Relaxed structures: Fm-3m NdTe(100) on P63/mmc V2AlC(0001)

6 cells of NdTe(100) on 17 of V2AlC(0001), with [01-3] along [7-5-20]; the film is strained by +3.8% and −2.4% in the plane and +0.0% along its normal. The learned potential PET-MAD placed the film on the substrate, for up to three pairs of terminations. DFT then relaxed up to 6 Å on each side of the interface, with the rest of the substrate held and the rest of the film rigid, and the same atoms of each slab alone.

The interface (34 Al, 34 C, 24 Nd, 24 Te and 68 V atoms), relaxed in r2SCAN+rVV10:
184
Lattice="-2.8797 9.9757 0 -10.0791 -7.4818 0 0 0 38.4" pbc="T T F"
Al -10.078 -5.815 7.442
Al -8.638 -3.321 7.442
Al -5.758 -3.321 7.442
Al -10.078 -0.827 7.442
Al -7.198 -0.827 7.442
Al -4.318 -0.827 7.442
Al -1.438 -0.827 7.442
Al -11.517 1.667 7.442
Al -8.638 1.667 7.442
Al -5.758 1.667 7.442
Al -2.878 1.667 7.442
Al -10.078 4.161 7.442
Al -7.198 4.161 7.442
Al -4.318 4.161 7.442
Al -1.438 4.161 7.442
Al -5.758 6.655 7.442
Al -2.878 6.655 7.442
V -10.078 -4.155 9.646
V -7.199 -4.155 9.646
V -11.518 -1.661 9.646
V -8.639 -1.661 9.646
V -5.759 -1.661 9.646
V -2.879 -1.661 9.646
V -10.078 0.833 9.646
V -7.199 0.833 9.646
V -4.319 0.833 9.646
V -1.439 0.833 9.646
V -11.518 3.327 9.646
V -8.639 3.327 9.646
V -5.759 3.327 9.646
V -2.879 3.327 9.646
V -7.199 5.821 9.646
V -4.319 5.821 9.646
V -2.879 8.315 9.646
C -8.639 -4.984 10.77
C -10.079 -2.49 10.77
C -7.199 -2.49 10.77
C -4.319 -2.49 10.77
C -11.519 0.004 10.77
C -8.639 0.004 10.77
C -5.759 0.004 10.77
C -2.88 0.003 10.77
C 0 0.003 10.77
C -10.079 2.497 10.77
C -7.199 2.497 10.77
C -4.319 2.497 10.77
C -1.44 2.497 10.77
C -8.639 4.991 10.77
C -5.759 4.991 10.77
C -2.88 4.991 10.77
C -4.319 7.485 10.77
V -10.079 -5.816 11.902
V -8.639 -3.323 11.902
V -5.759 -3.323 11.902
V -10.079 -0.829 11.902
V -7.199 -0.829 11.902
V -4.319 -0.829 11.902
V -1.439 -0.829 11.902
V -11.518 1.665 11.902
V -8.639 1.665 11.902
V -5.759 1.665 11.902
V -2.879 1.665 11.902
V -10.079 4.159 11.902
V -7.199 4.159 11.902
V -4.319 4.159 11.902
V -1.439 4.159 11.902
V -5.759 6.653 11.902
V -2.879 6.653 11.902
Al -10.079 -4.156 14.05
Al -7.199 -4.156 14.05
Al -11.519 -1.663 14.05
Al -8.639 -1.663 14.05
Al -5.759 -1.663 14.05
Al -2.88 -1.663 14.05
Al -10.079 0.831 14.05
Al -7.199 0.831 14.05
Al -4.32 0.831 14.05
Al -1.44 0.831 14.05
Al -11.519 3.325 14.05
Al -8.639 3.325 14.05
Al -5.76 3.325 14.05
Al -2.88 3.325 14.05
Al -7.199 5.819 14.05
Al -4.32 5.819 14.05
Al -2.88 8.313 14.05
V -4.32 -0.827 16.138
V -10.066 -5.826 16.21
V -8.643 -3.322 16.244
V -5.793 -3.317 16.174
V -10.078 -0.832 16.244
V -7.216 -0.831 16.204
V -1.415 -0.826 16.192
V -11.512 1.652 16.239
V -5.773 1.694 16.203
V -2.87 1.684 16.169
V -10.094 4.144 16.201
V -7.185 4.124 16.204
V -4.311 4.166 16.23
V -1.438 4.176 16.223
V -5.739 6.646 16.164
V -2.866 6.643 16.229
V -8.635 1.664 16.261
C -4.317 -2.481 17.231
C -5.759 -0.015 17.272
C -2.858 -0.003 17.263
C -4.321 2.523 17.338
C -1.441 2.484 17.307
C -8.657 4.979 17.279
C -5.747 4.97 17.332
C -4.337 7.498 17.305
C -8.643 -4.981 17.366
C -10.064 -2.491 17.396
C -7.199 -2.487 17.377
C -11.539 -0.003 17.399
C -8.632 0.009 17.389
C -12.954 2.491 17.368
C -10.08 2.494 17.389
C -7.194 2.488 17.41
C -2.892 4.992 17.403
V -4.301 0.819 18.281
V -7.213 5.839 18.278
V -7.171 -4.172 18.447
V -5.691 -1.661 18.401
V -2.937 -1.653 18.393
V -1.463 0.835 18.433
V -4.381 5.885 18.444
V -10.117 -4.18 18.457
V -11.512 -1.679 18.475
V -8.609 -1.64 18.496
V -10.093 0.826 18.488
V -7.138 0.783 18.462
V -11.509 3.34 18.453
V -5.758 3.327 18.542
V -2.858 3.283 18.451
V -8.64 3.37 18.46
V -2.943 8.309 18.469
Te -6.757 -1.133 20.801
Te -1.457 2.348 20.772
Te -10.056 4.249 20.75
Te -4.765 7.771 20.799
Te -10.785 -0.474 20.869
Nd -4.079 0.54 21.031
Nd -7.483 6.082 21.032
Nd -9.055 -3.208 21.226
Nd -8.399 1.592 21.194
Nd -12.466 2.284 21.241
Te -5.783 3.306 21.219
Nd -3.17 5 21.181
Nd -6.537 -1.221 24.026
Nd -10.795 -0.424 24.033
Nd -1.399 2.482 24.035
Nd -10.135 4.129 24.008
Nd -4.987 7.839 24.034
Te -3.943 0.58 24.215
Nd -5.759 3.31 24.207
Te -7.588 6.035 24.217
Te -8.998 -3.12 24.344
Te -8.298 1.459 24.337
Te -12.611 2.261 24.35
Te -3.211 5.167 24.325
Te -6.485 -1.256 27.315
Te -10.805 -0.425 27.315
Te -1.446 2.485 27.315
Te -5.765 3.316 27.315
Te -10.085 4.147 27.315
Te -5.045 7.888 27.315
Nd -9.007 -3.126 27.474
Nd -3.967 0.615 27.474
Nd -8.287 1.446 27.474
Nd -12.607 2.278 27.474
Nd -3.247 5.187 27.474
Nd -7.567 6.018 27.474
Nd -6.483 -1.259 30.399
Nd -10.803 -0.428 30.399
Nd -1.444 2.482 30.399
Nd -5.763 3.313 30.399
Nd -10.083 4.144 30.399
Nd -5.043 7.885 30.399
Te -9.004 -3.132 30.833
Te -3.964 0.609 30.833
Te -8.284 1.441 30.833
Te -12.603 2.272 30.833
Te -3.244 5.181 30.833
Te -7.564 6.013 30.833

The strained slab of Fm-3m NdTe(100) alone (24 Nd and 24 Te atoms), relaxed in r2SCAN+rVV10:
48
Lattice="-2.8797 9.9757 0 -10.0791 -7.4818 0 0 0 24" pbc="T T F"
Te -6.471 -1.245 7.004
Te -10.79 -0.414 7.004
Te -1.431 2.496 7.006
Te -5.751 3.327 7.007
Te -10.07 4.159 7.006
Te -5.03 7.9 7.003
Nd -8.991 -3.115 7.493
Nd -3.951 0.624 7.493
Nd -8.271 1.456 7.493
Nd -12.589 2.288 7.493
Nd -3.231 5.199 7.494
Nd -7.549 6.03 7.493
Nd -6.471 -1.242 10.233
Nd -10.791 -0.411 10.233
Nd -1.431 2.499 10.235
Nd -5.751 3.33 10.236
Nd -10.071 4.159 10.235
Nd -5.031 7.9 10.232
Te -8.99 -3.113 10.551
Te -3.951 0.628 10.551
Te -8.271 1.458 10.551
Te -12.591 2.29 10.551
Te -3.231 5.2 10.551
Te -7.552 6.031 10.551
Te -6.468 -1.24 13.547
Te -10.787 -0.408 13.547
Te -1.428 2.501 13.547
Te -5.748 3.333 13.547
Te -10.067 4.164 13.547
Te -5.028 7.905 13.547
Nd -8.989 -3.109 13.705
Nd -3.95 0.632 13.705
Nd -8.269 1.463 13.705
Nd -12.589 2.294 13.705
Nd -3.23 5.204 13.705
Nd -7.549 6.035 13.705
Nd -6.466 -1.243 16.631
Nd -10.785 -0.411 16.631
Nd -1.426 2.498 16.631
Nd -5.746 3.329 16.631
Nd -10.065 4.161 16.631
Nd -5.026 7.902 16.631
Te -8.986 -3.115 17.065
Te -3.946 0.626 17.065
Te -8.266 1.457 17.065
Te -12.586 2.288 17.065
Te -3.227 5.198 17.065
Te -7.546 6.029 17.065

The interface (34 Al, 34 C, 24 Nd, 24 Te and 68 V atoms), relaxed in r2SCAN+rVV10:
184
Lattice="-2.8797 9.9757 0 -10.0791 -7.4818 0 0 0 38.4" pbc="T T F"
V -10.08 -5.821 7.079
V -8.64 -3.327 7.079
V -5.761 -3.327 7.079
V -10.08 -0.833 7.079
V -7.2 -0.833 7.079
V -4.321 -0.833 7.079
V -1.441 -0.833 7.079
V -11.52 1.661 7.079
V -8.64 1.661 7.079
V -5.761 1.661 7.079
V -2.881 1.661 7.079
V -10.08 4.155 7.079
V -7.2 4.155 7.079
V -4.321 4.155 7.079
V -1.441 4.155 7.079
V -5.761 6.649 7.079
V -2.881 6.649 7.079
C -8.639 -4.988 8.143
C -10.079 -2.495 8.143
C -7.199 -2.495 8.143
C -4.319 -2.495 8.143
C -11.519 -0.001 8.143
C -8.639 -0.001 8.143
C -5.759 -0.001 8.143
C -2.879 -0.001 8.143
C 0 -0.001 8.143
C -10.079 2.493 8.143
C -7.199 2.493 8.143
C -4.319 2.493 8.143
C -1.439 2.493 8.143
C -8.639 4.987 8.143
C -5.759 4.987 8.143
C -2.879 4.987 8.143
C -4.319 7.481 8.143
V -10.077 -4.157 9.277
V -7.197 -4.157 9.277
V -11.517 -1.663 9.277
V -8.637 -1.663 9.277
V -5.757 -1.663 9.277
V -2.877 -1.663 9.277
V -10.077 0.831 9.277
V -7.197 0.831 9.277
V -4.317 0.831 9.277
V -1.437 0.831 9.277
V -11.517 3.325 9.277
V -8.637 3.325 9.277
V -5.757 3.325 9.277
V -2.877 3.325 9.277
V -7.197 5.818 9.277
V -4.317 5.818 9.277
V -2.877 8.312 9.277
Al -10.079 -5.819 11.429
Al -8.639 -3.325 11.429
Al -5.76 -3.325 11.429
Al -10.079 -0.831 11.429
Al -7.199 -0.831 11.429
Al -4.32 -0.831 11.429
Al -1.44 -0.831 11.429
Al -11.519 1.663 11.429
Al -8.639 1.663 11.429
Al -5.759 1.663 11.429
Al -2.88 1.663 11.429
Al -10.079 4.157 11.429
Al -7.199 4.157 11.429
Al -4.32 4.157 11.429
Al -1.44 4.156 11.429
Al -5.759 6.651 11.429
Al -2.88 6.651 11.429
V -10.072 -4.156 13.556
V -7.184 -4.159 13.59
V -11.516 -1.663 13.56
V -8.622 -1.653 13.586
V -5.765 -1.662 13.6
V -2.89 -1.667 13.577
V -10.064 0.833 13.573
V -7.195 0.827 13.6
V -4.326 0.832 13.585
V -1.449 0.829 13.557
V -11.503 3.328 13.568
V -8.632 3.332 13.598
V -5.767 3.328 13.592
V -2.888 3.321 13.564
V -7.2 5.817 13.599
V -4.328 5.819 13.573
V -2.883 8.306 13.555
C -8.631 -4.986 14.699
C -10.075 -2.489 14.683
C -7.187 -2.491 14.734
C -4.32 -2.496 14.727
C -11.518 0.001 14.677
C -8.633 0 14.735
C -5.764 -0.003 14.737
C -2.885 0.009 14.703
C -12.955 2.49 14.665
C -10.068 2.499 14.716
C -7.191 2.497 14.732
C -4.318 2.495 14.716
C -1.438 2.492 14.675
C -8.637 4.981 14.746
C -5.761 4.992 14.731
C -2.878 4.992 14.684
C -4.318 7.479 14.698
V -10.082 -5.83 15.774
V -8.641 -3.317 15.797
V -10.098 -0.828 15.81
V -4.316 -0.83 15.832
V -1.434 -0.825 15.785
V -11.523 1.659 15.782
V -8.627 1.671 15.834
V -5.755 1.662 15.845
V -2.863 1.678 15.838
V -4.304 4.167 15.815
V -1.436 4.153 15.781
V -2.869 6.649 15.814
V -5.752 6.666 15.847
V -5.754 -3.329 15.855
V -7.203 -0.836 15.899
V -10.094 4.158 15.87
V -7.197 4.152 15.874
Al -10.078 -4.207 17.863
Al -10.099 0.848 17.928
Al -4.242 0.871 17.934
Al -2.884 8.328 17.939
Al -11.529 -1.771 18.006
Al -8.797 -1.659 18.023
Al -2.834 -1.555 18.019
Al -1.398 0.831 17.975
Al -11.63 3.228 17.973
Al -5.641 3.312 18.028
Al -2.848 3.399 18.045
Al -7.075 5.764 18.043
Al -4.279 5.929 17.962
Al -7.279 -4.129 18.056
Al -5.716 -1.69 18.115
Al -7.164 0.783 18.139
Al -8.695 3.385 18.113
Nd -5.738 -4.231 20.811
Nd -10.055 -3.36 20.754
Nd -0.723 -0.537 20.796
Nd -5.076 0.253 20.827
Nd -9.154 1.221 20.826
Nd -4.182 4.8 20.805
Te -8.267 -6.135 21.45
Te -7.552 -1.572 21.518
Te -11.787 -0.659 21.459
Te -2.458 2.133 21.496
Te -6.722 3.071 21.509
Te -6.06 7.545 21.48
Te -10.018 -3.431 24.53
Te -4.978 0.314 24.512
Te -9.292 1.15 24.525
Te -4.25 4.893 24.527
Te -8.582 5.712 24.516
Te -3.539 9.454 24.538
Nd -7.501 -1.559 24.601
Nd -11.808 -0.724 24.57
Nd -2.457 2.186 24.586
Nd -6.771 3.021 24.595
Nd -11.105 3.84 24.568
Nd -6.058 7.588 24.58
Te -7.493 -1.563 27.693
Te -11.812 -0.732 27.693
Te -2.453 2.178 27.693
Te -6.773 3.009 27.693
Te -11.092 3.84 27.693
Te -6.053 7.581 27.693
Nd -10.015 -3.433 27.852
Nd -4.975 0.308 27.852
Nd -9.295 1.139 27.852
Nd -4.255 4.88 27.852
Nd -8.575 5.712 27.852
Nd -3.535 9.452 27.852
Nd -7.491 -1.566 30.777
Nd -11.811 -0.735 30.777
Nd -2.451 2.175 30.777
Nd -6.771 3.006 30.777
Nd -11.091 3.837 30.777
Nd -6.051 7.578 30.777
Te -10.011 -3.438 31.212
Te -4.972 0.302 31.212
Te -9.291 1.134 31.212
Te -4.252 4.875 31.212
Te -8.571 5.706 31.212
Te -3.532 9.447 31.212
